Relaxed structures: Fm-3m Ag(111) on P6/mmm LaCu2(0001)

9 cells of Ag(111) on 4 of LaCu2(0001), with [1-10] along [11-20]; the film is strained by −1.1% and −1.1% in the plane and +0.9% along its normal. The learned potential PET-MAD placed the film on the substrate, for up to three pairs of terminations. DFT then relaxed up to 6 Å on each side of the interface, with the rest of the substrate held and the rest of the film rigid, and the same atoms of each slab alone.

The interface (Ag45Cu24La12), relaxed in r2SCAN+rVV10:
81
Lattice="8.5666 0 0 -4.2833 7.4189 0 0 0 34.56" pbc="T T F"
La 2.144 3.703 6.846
La 6.427 3.703 6.846
La 0.002 7.413 6.846
La 4.285 7.413 6.846
Cu 2.146 1.233 8.48
Cu 6.429 1.233 8.48
Cu 0.002 2.469 8.482
Cu 4.286 2.469 8.482
Cu 0.004 4.942 8.48
Cu 4.288 4.942 8.48
Cu -2.139 6.179 8.482
Cu 2.144 6.179 8.482
La 2.135 3.703 10.438
La 6.418 3.703 10.438
La -0.007 7.413 10.438
La 4.277 7.413 10.438
Cu 2.136 1.23 12.223
Cu -0.018 2.474 12.308
Cu 4.276 2.472 12.269
Cu 4.267 4.946 12.344
Cu -2.152 6.174 12.274
Cu 6.425 1.216 12.383
Cu 0.01 4.942 12.389
Cu 2.125 6.182 12.492
La 0.095 0.048 14.238
La 4.177 0.058 14.242
La 2.144 3.59 14.241
La 6.399 3.712 14.192
Cu 2.13 6.18 15.801
Cu 6.429 1.162 15.941
Cu 0.056 4.969 15.934
Cu 4.198 4.991 15.954
Cu -0.11 2.533 16.081
Cu -2.13 6.052 16.138
Cu 4.395 2.522 16.162
Cu 2.119 1.236 16.289
Ag 0.561 7.056 17.815
Ag 2.04 4.519 17.928
Ag 3.487 7.037 17.959
Ag 6.319 2.089 18.297
Ag -0.825 4.548 18.282
Ag 4.923 4.534 18.306
Ag 0.632 2.063 18.42
Ag 3.44 2.073 18.438
Ag -2.257 7.05 18.43
Ag 2.014 6.21 20.425
Ag 4.893 1.234 20.645
Ag 7.716 1.235 20.642
Ag 0.607 3.763 20.639
Ag 3.433 3.767 20.647
Ag -0.804 6.208 20.639
Ag 4.842 6.207 20.646
Ag 2.019 1.263 20.736
Ag 6.308 3.735 20.654
Ag 0.562 0.456 22.997
Ag 3.417 0.456 22.997
Ag 6.273 0.456 22.997
Ag -0.866 2.929 22.997
Ag 1.989 2.929 22.997
Ag 4.845 2.929 22.997
Ag -2.294 5.402 22.997
Ag 0.562 5.402 22.997
Ag 3.417 5.402 22.997
Ag 0.563 2.1 25.368
Ag 3.418 2.1 25.368
Ag 6.274 2.1 25.368
Ag -0.865 4.573 25.368
Ag 1.991 4.573 25.368
Ag 4.846 4.573 25.368
Ag -2.293 7.046 25.368
Ag 0.563 7.046 25.368
Ag 3.418 7.046 25.368
Ag 1.991 1.278 27.751
Ag 4.846 1.278 27.751
Ag 7.702 1.278 27.751
Ag 0.563 3.751 27.751
Ag 3.418 3.751 27.751
Ag 6.274 3.751 27.751
Ag -0.865 6.224 27.751
Ag 1.991 6.224 27.751
Ag 4.846 6.224 27.751

The strained slab of Fm-3m Ag(111) alone (Ag45), relaxed in r2SCAN+rVV10:
45
Lattice="8.5666 0 0 -4.2833 7.4189 0 0 0 23.04" pbc="T T F"
Ag 0.59 2.086 6.77
Ag 3.446 2.083 6.766
Ag 6.301 2.082 6.761
Ag -0.838 4.558 6.764
Ag 2.017 4.557 6.764
Ag 4.874 4.556 6.763
Ag -2.265 7.029 6.764
Ag 0.59 7.029 6.766
Ag 3.449 7.029 6.765
Ag 2.023 1.257 9.154
Ag 4.88 1.257 9.154
Ag 7.734 1.256 9.154
Ag 0.594 3.731 9.155
Ag 3.451 3.731 9.153
Ag 6.307 3.728 9.154
Ag -0.833 6.205 9.155
Ag 2.023 6.204 9.152
Ag 4.88 6.199 9.155
Ag 0.598 0.431 11.524
Ag 3.453 0.431 11.524
Ag 6.309 0.431 11.524
Ag -0.83 2.904 11.524
Ag 2.025 2.904 11.524
Ag 4.881 2.904 11.524
Ag -2.258 5.377 11.524
Ag 0.598 5.377 11.524
Ag 3.453 5.377 11.524
Ag 0.599 2.075 13.895
Ag 3.454 2.075 13.895
Ag 6.31 2.075 13.895
Ag -0.829 4.548 13.895
Ag 2.027 4.548 13.895
Ag 4.882 4.548 13.895
Ag -2.257 7.021 13.895
Ag 0.599 7.021 13.895
Ag 3.454 7.021 13.895
Ag 2.027 1.254 16.279
Ag 4.882 1.254 16.279
Ag 7.738 1.254 16.279
Ag 0.599 3.727 16.279
Ag 3.454 3.727 16.279
Ag 6.31 3.727 16.279
Ag -0.829 6.199 16.279
Ag 2.027 6.199 16.279
Ag 4.882 6.199 16.279

The interface (Ag45Cu24La12), relaxed in r2SCAN+rVV10:
81
Lattice="8.5666 0 0 -4.2833 7.4189 0 0 0 34.56" pbc="T T F"
Cu 2.147 1.245 6.532
Cu 6.431 1.245 6.532
Cu 0.005 2.481 6.53
Cu 4.288 2.481 6.53
Cu 0.006 4.955 6.532
Cu 4.289 4.955 6.532
Cu -2.137 6.191 6.53
Cu 2.147 6.191 6.53
La 0.006 0.005 8.289
La 4.289 0.005 8.289
La -2.136 3.714 8.289
La 2.148 3.714 8.289
Cu 2.143 1.24 10.212
Cu 6.426 1.24 10.212
Cu -0.001 2.476 10.214
Cu 4.282 2.476 10.214
Cu 0.001 4.949 10.212
Cu 4.284 4.949 10.212
Cu -2.143 6.186 10.214
Cu 2.141 6.186 10.214
La -0.003 0.008 12.076
La 4.286 0.005 12.076
La -2.139 3.715 12.075
La 2.141 3.716 12.077
Cu 2.158 1.244 13.987
Cu 6.445 1.24 14.02
Cu -0.006 2.483 14.001
Cu 4.286 2.486 13.999
Cu 4.298 4.95 13.988
Cu 0.014 4.953 13.98
Cu -2.143 6.197 13.974
Cu 2.143 6.205 14.002
La 4.278 0.005 15.786
La -2.127 3.745 15.784
La 2.142 3.733 15.767
La -4.234 7.415 15.792
Ag 2.232 0.358 18.439
Ag -0.607 5.303 18.394
Ag 5.093 5.315 18.437
Ag 0.778 2.811 18.484
Ag 3.69 2.82 18.462
Ag 2.242 5.347 18.493
Ag 5.117 0.376 18.673
Ag 7.925 0.375 18.702
Ag 6.521 2.807 18.667
Ag 2.186 2.042 20.882
Ag -2.098 4.53 20.915
Ag 0.756 4.514 20.883
Ag 3.613 4.512 20.884
Ag -3.511 6.978 20.942
Ag -0.684 6.978 20.917
Ag -0.657 2.052 20.99
Ag 5.023 2.051 20.97
Ag 2.183 6.97 20.992
Ag 0.715 1.241 23.283
Ag 3.571 1.241 23.283
Ag 6.426 1.241 23.283
Ag -0.713 3.714 23.283
Ag 2.143 3.714 23.283
Ag 4.998 3.714 23.283
Ag -2.14 6.187 23.283
Ag 0.715 6.187 23.283
Ag 3.571 6.187 23.283
Ag 2.144 0.412 25.655
Ag 5 0.412 25.655
Ag 7.855 0.412 25.655
Ag 0.716 2.885 25.655
Ag 3.572 2.885 25.655
Ag 6.427 2.885 25.655
Ag -0.711 5.358 25.655
Ag 2.144 5.358 25.655
Ag 5 5.358 25.655
Ag -0.711 2.063 28.038
Ag 2.144 2.063 28.038
Ag 5 2.063 28.038
Ag -2.139 4.536 28.038
Ag 0.716 4.536 28.038
Ag 3.572 4.536 28.038
Ag -3.567 7.009 28.038
Ag -0.711 7.009 28.038
Ag 2.144 7.009 28.038
